Relaxed structures: amorphous Al0.5Sr0.5O0.91N0.23 on GaN

The learned potential PET-MAD made the insulator by melting and quenching. DFT then relaxed each cell, the stacks only partly.

A cell of the glass alone (Al26N12O47Sr26), relaxed in r2SCAN:
111
Lattice="12.1184 0.3099 0.224 0.3099 12.3894 -0.6549 0.224 -0.6549 12.0462" pbc="T T T"
O 7.905 8.469 -0.242
Al 11.245 5.547 0.233
O 3.241 7.434 0.447
O 10.096 1.55 0.51
O 0.51 2.743 0.692
Sr 5.714 7.312 0.87
O 5.243 10.031 1.011
N 0.527 11 0.967
O 4.512 5.072 1.105
Al 11.989 9.588 1.349
Sr 7.696 10.387 1.336
Sr 2.017 5.646 1.507
Sr 9.316 7.538 1.676
O 10.252 9.794 1.733
Sr 10.368 12.359 1.669
O 11.438 5.897 1.93
Al 0.553 2.739 2.426
Sr 3.047 8.901 2.428
Al 1.162 11.797 2.429
O 0.52 8.335 2.497
O 7.136 8.264 2.636
O 8.264 12.374 2.805
O 1.247 1.137 2.875
Sr 4.844 3.697 2.918
Sr 4.988 11.489 2.936
O 2.212 3.452 3.013
O 2.634 11.132 3.071
Sr 8.699 3.151 3.538
Al 10.936 5.362 3.517
O 9.17 5.708 3.487
O 4.174 1.428 3.843
N 11.391 3.607 3.813
Al 2.475 1.883 3.909
O 12.005 12.199 3.897
O 2.334 6.781 3.976
Al 0.72 7.512 4.046
Al 6.529 8.59 4.21
O 6.64 3.677 4.438
O 4.772 8.986 4.424
Sr 10.584 10.174 4.365
O 11.806 6.426 4.682
Al 8.554 6.643 4.873
O 6.959 10.182 4.965
Sr 1.419 4.556 5.093
O 9.494 8.103 5.132
O 0.518 8.828 5.218
O 6.907 7.23 5.269
Sr 2.013 11.585 5.345
N 4.53 11.807 5.449
Sr 7.432 0.339 5.667
Al 4.058 1.158 5.729
N 2.277 1.901 5.736
Sr 11.391 1.964 5.767
O 9.031 2.378 5.799
Al 5.301 10.235 5.809
Sr 3.884 7.16 5.911
Al 6.129 3.634 6.102
O 8.884 5.548 6.211
O 5.308 2.119 6.456
O 4.961 4.95 6.457
O 9.635 11.631 6.45
Al 9.02 3.877 6.813
Al 0.5 9.178 6.943
Sr 8.267 9.316 6.872
Sr 10.776 6.743 7.102
O 1.967 5.328 7.264
O 7.339 3.761 7.445
N 5.343 9.346 7.411
N 0.588 10.994 7.377
Sr 3.452 3.391 7.647
Sr 6.748 6.169 7.601
O 1.825 8.19 7.552
O 10.879 9.294 7.698
Al 10.772 11.123 7.693
N 10.375 3.747 8.022
Al 1.723 6.625 8.393
Sr 8.98 1.535 8.654
Sr 3.112 9.992 8.687
O 8.412 7.436 8.952
Al 6.087 9.817 9.002
O 7.783 10.377 9.002
Sr 0.357 3.538 9.246
O 12.183 6.748 9.219
N 10.611 11.892 9.327
O 2.855 6.68 9.72
Al 12.119 -0.201 9.937
O 2.977 2.947 9.896
Sr 9.134 4.954 10.084
O 0.249 1.195 10.167
O 5.891 8.493 10.233
Sr 9.81 9.135 10.222
O 1.471 11.188 10.168
Al 7.28 7.397 10.346
N 5.558 11.133 10.328
Al 7.333 11.599 10.271
O 6.612 5.772 10.414
O 7.824 0.776 10.658
Sr 4.264 4.793 10.806
Al 12.26 6.879 10.975
N 3.243 9.364 11.127
Sr 2.501 1.105 11.234
Al 2.688 7.648 11.198
Al 9.31 0.085 11.385
N 10.629 3.594 11.407
O 0.936 5.083 11.371
Al 4.991 9.704 11.393
Al 1.558 9.971 11.443
N 0.786 8.121 11.451
O 8.696 11.132 11.489
O 10.666 6.415 11.587
Al 11.451 2.082 11.878

A cell of the glass alone (Al26N12O47Sr26), relaxed in r2SCAN:
111
Lattice="11.8998 0.1095 0.1321 0.1095 11.8345 0.1504 0.1321 0.1504 12.3196" pbc="T T T"
Al 0.4 4.922 0.139
Al 9.09 4.23 0.164
N 8.358 10.345 0.308
Sr 6.558 2.538 0.61
N 10.836 3.766 0.729
Sr 4.089 5.461 0.798
O 9.497 0.864 0.915
O 11.408 9.394 0.933
Sr 1.394 7.907 1.039
O 0.606 1.011 1.1
O 2.897 10.121 1.098
O 6.57 0.202 1.302
Sr 2.309 2.816 1.272
Sr 6.118 8.518 1.261
Al 10.953 1.865 1.419
N 1.466 5.272 1.568
Al 7.873 5.989 1.662
O 6.121 6.114 1.825
Al 8.379 11.513 1.788
N 8.346 4.229 2.041
Al 10.116 3.983 2.546
O 8.298 7.45 2.617
Sr 10.264 9.089 2.974
O 10.614 2.357 3.08
Al 0.651 5.732 3.112
Sr 2.171 11.204 3.126
N 4.021 3.602 3.197
O 0.218 7.431 3.205
O 8.702 11.168 3.406
O 3.944 0.594 3.669
Sr 6.255 4.498 3.745
O 10.978 4.995 3.693
O 5.995 8.849 3.702
Al 7.41 7.889 4.141
Sr 6.223 11.383 4.135
Al 3.702 2.155 4.286
O 1.787 5.447 4.476
Sr 3.888 7.926 4.529
Sr 9.972 0.643 4.718
Al 3.315 4.55 4.683
O 0.613 0.481 4.872
Sr 0.32 3.125 4.977
O 8.533 8.781 5.118
O 7.124 6.476 5.173
N 2.161 9.472 5.232
O 11.139 10.06 5.232
Sr 0.475 7.614 5.554
Sr 9.402 5.424 5.729
N 4.378 5.704 5.65
Al 0.849 10.67 5.715
N 2.914 2.93 5.76
N 6.766 1.042 5.912
O 9.366 2.893 5.906
Al 9.696 9.577 6.088
O 6.803 4.063 6.271
Al 7.64 2.55 6.367
Al 6.019 5.694 6.435
O 11.743 5.352 6.559
O 9.087 10.998 6.91
O 10.221 8.318 7.188
Al 7.616 0.194 7.336
Sr 2.532 5.237 7.389
Sr 1.619 1.239 7.497
O 0.848 10.876 7.462
Sr 4.929 2.127 7.554
Al 9.765 2.646 7.658
Sr 7.205 8.602 7.809
O 11.19 1.759 7.926
O 6.288 6.35 8.026
N 8.193 1.846 8.168
Al 11.401 5.005 8.204
O 9.82 4.279 8.31
Sr 2.654 9.602 8.314
O 6.971 10.975 8.629
O 0.833 3.998 8.738
O 5.021 9.095 8.727
Sr 10.766 11.196 8.726
O 4.241 11.903 8.783
Al 10.284 7.916 8.864
O 2.094 7.161 9.023
O 11.233 6.454 9.136
O 3.573 3.878 9.314
Al 5.415 10.674 9.383
O 8.728 7.879 9.585
O 5.972 2.631 9.804
Sr 4.455 7.102 9.846
O 11.464 8.839 9.849
Al 7.689 2.233 9.947
Al 1.985 3.417 9.932
Sr 7.812 5.569 9.89
Al 0.604 7.229 9.934
O 1.682 1.697 9.955
Sr 11.147 2.66 10.464
Al 4.876 3.77 10.537
O 10.648 0.297 10.727
O 2.621 10.057 10.716
Sr 3.658 0.777 10.862
O 7.688 0.765 11.006
O 5.532 5.294 11.008
N 8.549 3.402 11.113
N 5.409 10.618 11.343
O 1.509 4.021 11.457
O 0.326 6.642 11.573
Al 9.366 11.964 11.825
Sr 9.918 8.394 11.891
Al 3.823 9.702 11.936
O 4.346 2.977 12.04
Sr 0.807 11.099 11.955
Al 6.886 11.339 12.084
O 4.171 7.973 12.276
O 8.772 6.164 12.359

A cell of the glass alone (Al26N12O47Sr26), relaxed in r2SCAN:
111
Lattice="11.9879 -0.0736 0.1068 -0.0736 12.3946 -0.3107 0.1068 -0.3107 11.7573" pbc="T T T"
Sr 0.898 3.208 -0.042
Sr 7.572 9.667 0.002
O 3.898 6.982 0.404
O 6.773 7.105 0.499
O 2.909 11.381 0.562
Al 8.556 6.794 0.781
Al 4.653 11.666 0.773
O 6.071 0.562 0.878
Al 5.41 6.043 0.893
O 11.81 0.611 1.343
Sr 5.19 2.88 1.251
N 9.362 8.343 1.306
O 9.679 3.216 1.395
O 5.312 10.034 1.389
O 2.898 2.961 1.474
O 8.304 5.677 2.148
O 9.189 -0.11 2.234
O 0.385 3.871 2.315
O 5.027 5.605 2.544
Al 8.448 4.016 2.592
Sr 3.548 7.962 2.633
Sr 1.759 11.887 2.648
Al 10.823 0.19 2.736
O 4.642 12.182 2.716
Al 10.843 3.158 2.803
Al 1.975 3.309 2.842
Sr 10.58 6.527 3.013
N 7.038 3.127 3.145
Al 5.401 10.615 3.08
Sr 7.203 0.648 3.234
Sr 9.254 9.772 3.18
O 11.301 11.344 3.488
O 9.836 4.236 3.738
O 1.736 9.481 3.669
O 6.989 10.625 3.809
O 10.978 1.715 3.864
O 1.856 1.876 3.908
O 2.498 4.591 3.961
Al 4.181 5.205 4.059
O 4.445 9.716 4.246
Sr 7.118 6.384 4.271
O 9.073 7.653 4.482
N 0.83 6.851 4.697
Al 0.427 2.047 4.877
Al 6.597 3.257 4.902
N 4.18 6.829 4.909
Al 0.685 8.657 4.862
Al 2.886 10.033 4.933
Sr 4.147 1.423 5.038
O 4.952 3.951 5.032
O 2.615 11.723 5.109
Al 1.247 5.106 5.198
O 0.251 3.699 5.469
O 6.546 1.626 5.562
Al 2.559 7.13 5.634
Sr 10.477 11.503 5.843
O 7.568 4.405 5.871
O 11.396 9.304 5.864
Sr 6.367 9.497 5.936
Sr 9.815 3.451 6.054
O 2.214 8.836 6.113
O 0.367 0.908 6.193
Sr 9.916 7.505 6.641
Al 1.923 0.19 6.738
O 2.189 5.694 6.68
Sr 4.745 5.62 7.12
O 3.071 1.428 7.208
N 7.138 6.888 7.305
Al 7.659 5.109 7.515
O 5.593 11.134 7.571
N 8.247 9.824 7.808
O 1.533 11.585 7.786
Sr 7.082 1.024 7.867
O 9.431 1.92 7.877
Sr 0.297 9.67 8.107
O 10.607 11.535 8.227
N 9.321 4.811 8.268
O 6.387 4.217 8.513
Al 7.686 8.224 8.463
Sr 11.813 1.193 8.746
Sr 3.69 12.101 8.757
O 11.189 7.058 8.922
Al 6.608 10.528 8.872
Sr 1.473 6.437 8.999
Al 9.215 10.866 9.064
Sr 3.358 2.78 9.218
Al 9.312 3.13 9.15
O 3.964 6.477 9.392
O 6.31 8.864 9.508
Al 9.809 6.088 9.561
O 8.652 7.477 9.737
N 7.673 11.793 9.751
N 5.503 1.631 9.935
Sr 6.407 6.351 9.939
Al 6.376 3.28 10.135
O 1.469 9 10.143
O 1.781 1.259 10.169
O 10.732 2.834 10.361
O 2.232 4.631 10.478
N 8.129 3.019 10.607
O 9.997 10.384 10.591
O 5.08 11.133 10.556
Al 6.262 0.21 10.85
Al 3.724 5.453 10.847
Sr 3.853 8.866 10.756
Sr 1.11 11.556 10.968
Sr 11.009 8.308 11.174
N 5.298 4.47 11.257
N 9.817 5.543 11.36
Al 9.583 3.742 11.509
Sr 9.46 0.489 11.759

A cell of the glass alone (Al26N12O47Sr26), relaxed in r2SCAN:
111
Lattice="11.8857 -0.2294 -0.0501 -0.2294 11.7184 -0.0379 -0.0501 -0.0379 12.1733" pbc="T T T"
Sr 2.641 1.848 0.186
Sr 5.025 11.427 0.226
N 11.605 4.125 0.278
Al 1.49 4.944 0.337
Al 7.899 9.96 0.448
O 8.737 -0.059 0.553
N 5.214 3.1 0.621
Sr 10.883 7.284 0.551
Sr 2.396 8.691 0.644
Sr 10.89 10.783 0.619
O 6.241 9.582 0.798
O 11.796 1.3 0.918
Al 7.027 3.435 0.986
O 7.779 5.006 1.002
O 9.04 9.045 1.469
O 0.352 9.328 1.502
Al 11.695 4.399 2.106
N 1.711 4.906 2.228
Al 5.19 2.376 2.297
O 4.751 0.684 2.392
O 1.906 2.03 2.609
O 10.929 5.896 2.552
Sr 4.191 6.112 2.571
Al 0.148 1.842 2.667
O 6.968 2.717 2.697
O 2.877 8.407 2.993
Sr 5.289 9.506 3.064
Sr 8.793 0.864 3.182
O 11.147 3.068 3.17
Sr 8.749 5.224 3.21
Al 2.445 3.606 3.283
Al 8.894 9.084 3.303
O 4.232 3.311 3.446
O 11.438 0.252 3.486
Sr 0.74 10.078 3.651
O 7.725 10.366 3.719
Sr 1.12 6.816 3.91
O 5.586 7.343 3.949
O 8.386 7.51 4.005
O 10.406 9.328 4.171
Sr 3.246 0.975 4.313
O 3.162 5.784 4.877
Al 6.95 7.004 4.935
O 1.97 3.285 4.97
Sr 6.329 3.136 5.221
O 4.514 10.172 5.199
O 7.253 5.295 5.306
O 8.701 1.213 5.71
O 11.564 5.821 5.744
Sr 3.972 7.879 5.811
Sr 10.591 11.489 5.8
Sr 11.686 3.43 5.863
Sr 10.101 7.684 5.922
Al 2.866 4.479 5.962
Sr 6.783 10.91 5.972
N 1.848 11.229 6.141
O 4.869 0.89 6.164
O 6.67 8.003 6.365
Al 3.71 11.026 6.476
O 1.45 8.094 6.553
O 4.182 3.659 6.794
O 1.657 4.962 7.15
O 11.152 9.576 7.106
Al 1.021 9.746 7.1
Al 0.724 6.497 7.207
Al 4.66 2.079 7.462
Al 1.745 0.578 7.764
N 0.148 1.529 7.917
O 6.333 2.547 7.911
O 8.894 7.414 8.017
Al 7.326 8.198 7.973
O 4.055 10.225 7.994
Sr 8.879 2.162 8.118
Sr 6.564 5.122 8.214
O 7.535 9.959 8.174
N 3.42 1.268 8.59
O 1.458 10.649 8.619
O 8.98 4.591 8.733
N 11.574 6.496 8.676
Al 9.779 6.175 8.983
Sr 2.098 3.63 9.113
O 6.336 7.399 9.145
Sr 10.171 9.154 9.334
N 2.635 6.959 9.449
Al 3.676 11.355 9.386
Al 11.645 1.05 9.673
Sr 4.395 8.53 9.739
Al 7.116 10.708 9.709
O 7.989 0.605 9.886
Al 0.923 7.267 9.971
O 5.416 11.182 10.028
Sr 6.016 2.158 10.269
Al 1.153 10.455 10.342
O 11.501 11.133 10.399
O 5.924 4.527 10.485
N 10.236 1.9 10.593
O 0.97 2.19 10.703
O 9.46 6.671 10.687
O 0.459 8.855 10.654
O 7.975 9.649 10.866
Al 3.011 6.162 11.013
N 2.82 10.878 11.049
Sr 9.259 4.303 11.227
Al 8.815 1.093 11.375
N 2.836 4.315 11.416
Sr 6.924 6.928 11.552
Al 11.541 2.411 11.78
Al 4.686 4.581 11.785
O 1.298 6.578 11.792
O 7.828 2.396 12.014
N 4.448 6.481 12.124

A cell of the glass alone (Al26N12O47Sr26), relaxed in r2SCAN:
111
Lattice="12.8747 -0.0079 -0.2617 -0.0079 12.2556 0.0198 -0.2617 0.0198 11.6411" pbc="T T T"
Sr 8.382 12.125 -0.003
O 2.296 11.213 0.071
Sr 11.128 8.529 0.35
O 12.478 10.44 0.379
O 10.967 5.867 0.498
N 3.127 7.02 0.559
O 6.537 10.911 0.64
Al 12.715 5.719 0.698
O 1.557 1.587 0.933
Sr 7.313 8.759 0.86
O 9.394 10.215 1.166
Al 2.115 3.301 1.286
Sr 1.837 9.125 1.267
Al 2.308 0.042 1.467
Sr 12.108 2.414 1.643
O 6.583 6.06 1.552
O 0.248 7.301 1.738
N 0.687 4.386 1.801
Al 12.341 11.139 1.983
O 3.889 11.998 2.132
O 8.276 0.778 2.306
Sr 9.195 5.634 2.387
N 3.393 3.391 2.549
N 11.362 0.273 2.617
Sr 2.554 5.925 2.724
Al 9.984 9.716 2.726
O 1.175 11.513 2.711
O 9.581 8.055 2.894
O 11.737 9.75 2.914
Sr 6.096 11.581 2.862
Al 9.694 0.122 3.109
Al 6.244 6.756 3.11
Sr 5.698 3.8 3.22
O 6.003 8.522 3.258
O 8.284 3.498 3.484
Sr 12.003 7.506 3.539
Al 7.953 1.843 3.713
O 4.698 6.371 4.037
O 9.297 10.768 4.005
O 6.289 1.6 4.14
Al 2.588 2.829 4.101
O 7.565 6.327 4.116
O 3.155 8.748 4.366
Sr 3.021 11.227 4.361
O 10.717 5.681 4.547
O 0.893 2.383 4.56
Al 4.776 8.169 4.58
O 9.092 0.916 4.76
Sr -0.042 0.22 4.971
O 3.457 1.521 5
Sr 8.103 8.482 4.966
O 2.716 4.346 5.122
O 5.233 11.569 5.182
Al 5.133 1.072 5.399
Al 4.189 5.265 5.536
Sr 8.232 4.659 5.595
Al 9.405 11.616 5.615
Sr 0.167 4.398 5.724
N 5.772 4.437 5.8
Al 10.954 6.558 6.05
O 12.667 7.163 5.981
O 5.673 8.323 6.09
O 1.498 10.728 6.306
Sr 1.969 8.312 6.396
O 10.963 11.865 6.376
O 9.833 7.806 6.5
O 3.446 6.396 6.708
O 8.327 10.838 6.726
N 5.403 1.598 7.137
Sr 5.826 10.468 7.136
Sr 2.72 2.465 7.227
O 11.163 5.214 7.188
Al 5.657 3.449 7.345
Al 11.539 0.62 7.727
Al 1.79 11.718 7.679
Sr 7.839 1.017 7.9
N 10.811 2.331 8.05
O 1.304 4.493 7.961
Sr 5.663 6.533 7.977
O 7.309 3.521 8.138
Sr 10.011 9.523 8.132
O 3.481 11.766 8.078
N 0.521 0.593 8.215
Al 10.436 4.059 8.217
Al 2.871 5.379 8.154
N 4.269 4.214 8.307
Al 4.838 0.633 8.599
Sr -0.161 6.669 8.83
O 6.206 11.877 9.109
O 10.565 12.183 9.175
N 2.63 6.638 9.476
N 9.541 4.718 9.585
Al 10.321 1.663 9.751
Al 8.043 3.69 9.77
O 10.609 7.631 9.753
O 4.173 1.386 9.997
Sr 0.435 3.21 10.022
O 8.602 1.965 10.111
N 5.674 7.234 10.45
Al 9.802 6.206 10.592
Sr 4.554 3.537 10.669
Al 3.915 7.216 10.729
Sr 0.029 12.146 10.801
O 11.537 1.94 10.936
O 6.883 4.382 10.903
O 0.189 5.718 10.904
Al 1.95 5.849 11.087
Sr 4.329 11.519 11.157
O 2.31 4.084 11.317
Al 6.736 6.076 11.405
O 8.354 6.822 11.446

A cell of the glass alone (Al26N12O47Sr26), relaxed in r2SCAN:
111
Lattice="11.9753 -0.2337 0.0869 -0.2337 12.2173 -0.3153 0.0869 -0.3153 11.7762" pbc="T T T"
O 2.466 7.677 -0.182
Al 2.738 9.395 0.147
Al -0.176 10.449 0.354
Sr 8.737 7.629 0.607
O 4.644 4.921 0.692
Sr 0.65 2.655 0.784
Sr 0.17 7.391 0.826
O 4.399 9.377 0.791
O 11.561 4.676 0.899
O 11.232 11.949 0.913
O 8.891 3.287 1.141
Sr 8.825 10.96 1.096
O 10.521 9.218 1.151
Al 6.08 9.497 1.168
N 1.431 10.11 1.213
O 6.383 7.713 1.712
N 2.713 1.032 1.814
Al 10.064 4.437 1.788
Sr 6.873 4.755 1.796
Al 1.596 11.775 1.913
O 6.221 2.092 1.989
O 9.06 5.913 2.029
Sr 3.853 6.888 2.019
Sr 4.034 3.113 2.487
N 6.908 10.174 2.705
Al 11.253 0.212 2.982
O 11.264 1.912 3.101
Al 7.114 8.401 3.197
Sr 8.527 2.225 3.333
O 11.416 6.996 3.283
O 9.566 11.594 3.267
O 0.44 11.861 3.267
Sr 5.347 0.286 3.407
O 8.872 8.137 3.424
O 10.215 4.462 3.569
Al 9.813 6.25 3.712
Sr 11.171 9.466 3.749
O 2.224 6.829 3.78
Al 7.981 11.075 4.126
N 4.751 5.817 4.196
O 7.197 4.315 4.255
Al 0.639 6.975 4.435
O 4.082 1.963 4.507
N 7.339 0.385 4.774
O 6.815 7.675 4.823
Al 6.371 5.858 4.953
Sr 11.36 3.231 5.12
Al 3.465 6.767 5.093
Sr 1.968 1.123 5.159
Al 8.583 8.182 5.234
O 0.553 8.435 5.432
O 0.35 5.689 5.606
N 9.509 6.649 5.576
N 8.44 9.973 5.621
O 8.957 2.644 5.84
O 3.445 8.443 5.817
Al 7.551 3.784 5.921
Sr 4.308 3.542 6.122
N 1.563 11.067 6.134
Al 7.803 1.259 6.214
O 1.761 3.355 6.257
Al 1.893 9.247 6.277
O 3.064 5.849 6.568
Al 1.55 5.007 6.693
N 6.954 5.367 6.66
O 6.634 2.511 6.867
Sr 5.684 8.97 6.879
O 11.982 0.964 7.128
Al 8.674 5.927 7.073
Al 0.073 11.734 7.092
Al 8.717 10.873 7.224
Sr 11.445 6.993 7.427
Al 2.698 11.762 7.403
O 8.407 0.383 7.617
O 3.495 1.19 7.656
O 10.471 10.814 7.76
O 4.102 10.809 7.862
O 1.485 8.853 8.04
Sr 10.085 2.168 8.127
O 0.986 5.265 8.34
O 8.896 7.273 8.255
N 9.355 4.647 8.39
Sr 5.736 0.731 8.474
O 7.734 10.15 8.553
O 1.291 11.758 8.645
Sr 1.7 2.477 8.672
Sr 6.61 4.28 8.934
Sr 2.897 6.846 8.928
O 4.907 8.461 9.135
Al 1.311 10.049 9.366
Al 4.458 10.12 9.494
Al 9.026 6.028 9.572
Sr 9.706 9.016 9.616
O 4.433 5.066 9.696
O 11.619 2.095 10.139
Sr 11.476 4.468 10.249
Al 7.158 10.667 10.182
N 5.529 11.426 10.238
O 2.861 10.04 10.344
Sr 11.095 -0.167 10.447
O 5.531 2.535 10.397
N 11.834 9.762 10.449
O 7.61 5.902 10.603
O 10.355 6.659 10.559
O 8.512 11.691 10.756
Al 4.277 3.791 10.925
Sr 5.494 6.953 10.911
O 2.769 2.853 11.039
Sr 3.748 0.566 11.357
O 7.257 9.304 11.487
Sr 7.341 1.501 11.702
